Relaxed structures: Al0.4375Ga0.5625Sb/In0.875Al0.125As on Al0.4375Ga0.5625Sb(001)

Each layer is strained to the substrate's lattice, and an alloy is one quasirandom cell.

Bulk In0.875Al0.125As, strained in its (001) plane (In0.875Al0.125As), relaxed in r2SCAN+rVV10:
{"group": "C2", "cell": {"a": 12.266, "b": 12.266, "c": 11.833, "beta": 90.0}, "sites": [["Al", "4c", 0.1229, 0.6249, 0.3775], ["As", "2a", 0, 0.251, 0], ["As", "2a", 0, 0.7501, 0], ["As", "2b", 0, 0.2499, 0.5], ["As", "2b", 0, 0.7382, 0.5], ["As", "4c", 0.0004, 0.9996, 0.2527], ["As", "4c", 0.0059, 0.5058, 0.2577], ["As", "4c", 0.2434, 0.7448, 0.2602], ["As", "4c", 0.2441, 0.5057, 0.4925], ["As", "4c", 0.2495, 0.4995, 0.9974], ["As", "4c", 0.2499, 0.2501, 0.2501], ["In", "4c", 0.1227, 0.6248, 0.8725], ["In", "4c", 0.1247, 0.3773, 0.1268], ["In", "4c", 0.1248, 0.8729, 0.6224], ["In", "4c", 0.1252, 0.8729, 0.1281], ["In", "4c", 0.1253, 0.3771, 0.6228], ["In", "4c", 0.1273, 0.1247, 0.3775], ["In", "4c", 0.1274, 0.1253, 0.8725]]}

A superlattice of the two layers (13 Al, 24 As, 14 Ga, 21 In and 24 Sb atoms), relaxed in r2SCAN:
96
Lattice="8.6734 0 0 0 8.6734 0 0 0 36.1636" pbc="T T T"
Al 0.004 0.001 0.731
Ga 4.335 0.001 0.812
Al 0.005 4.336 0.763
Ga 4.335 4.336 0.816
Sb 6.519 0.003 2.304
Sb 2.164 4.342 2.316
Sb 6.511 4.334 2.313
Sb 2.155 8.668 2.305
Al 2.167 2.168 3.841
Ga 6.502 2.169 3.836
Ga 2.169 6.504 3.834
Ga 6.503 6.504 3.829
Sb 4.347 2.166 5.372
Sb 8.66 2.174 5.37
Sb 4.338 6.507 5.358
Sb 8.671 6.499 5.355
Ga 4.342 4.341 6.889
Ga 8.667 4.342 6.891
Ga 4.343 8.669 6.89
Al 8.667 8.669 6.896
Sb 2.178 0 8.418
Sb 2.17 4.336 8.414
Sb 6.503 4.344 8.426
Sb 6.494 8.663 8.432
Al 2.172 2.167 9.961
Al 6.5 2.166 9.966
Al 2.169 6.506 9.957
Ga 6.495 6.503 9.961
Sb 0 2.158 11.504
Sb 4.335 2.169 11.509
Sb 4.343 6.504 11.498
Sb 8.661 6.513 11.49
Ga 4.341 4.341 13.027
Al 8.669 4.342 13.025
Ga 4.341 8.668 13.033
Al 8.668 8.666 13.062
Sb 2.178 4.344 14.546
Sb 6.476 0 14.594
Sb 6.494 4.337 14.559
Sb 2.195 8.662 14.58
Al 2.198 2.183 16.099
Ga 6.472 2.185 16.106
Ga 2.199 6.487 16.099
Ga 6.473 6.489 16.106
Sb 8.668 2.167 17.565
Sb 0.003 6.506 17.566
Sb 4.34 2.263 17.671
Sb 4.333 6.412 17.669
In 0 0.002 19.306
In 4.338 0.003 19.305
Al 4.337 4.334 19.334
In 8.672 4.335 19.301
As 2.262 4.326 20.728
As 6.411 4.336 20.717
As 2.169 0.015 20.811
As 6.506 0.006 20.802
In 2.186 2.188 22.314
In 6.49 2.189 22.282
In 2.184 6.489 22.267
In 6.49 6.489 22.266
As 4.357 2.169 23.828
As 8.655 2.178 23.8
As 4.339 6.507 23.78
As 8.671 6.496 23.754
In 4.363 4.359 25.301
In 8.647 4.358 25.294
In 4.361 8.653 25.308
In 8.647 8.652 25.302
As 2.167 4.338 26.75
As 2.176 0 26.78
As 6.506 4.441 26.846
As 6.494 8.569 26.875
In 2.192 2.186 28.261
In 6.486 2.185 28.261
In 2.189 6.489 28.261
Al 6.489 6.487 28.262
As 8.572 6.504 29.621
As 0.002 2.166 29.717
As 4.442 6.404 29.708
As 4.34 2.268 29.803
Al 4.359 4.358 31.157
In 8.656 4.361 31.165
In 4.358 8.649 31.163
In 8.653 8.646 31.167
As 2.276 4.36 32.539
As 6.4 4.34 32.583
As 2.171 8.654 32.637
As 6.503 8.672 32.684
In 2.195 2.195 34.088
In 6.482 2.196 34.135
In 2.195 6.481 34.127
In 6.481 6.479 34.139
As 0.013 2.188 35.619
As 0.003 6.486 35.632
As 4.326 2.172 35.668
As 4.336 6.502 35.682
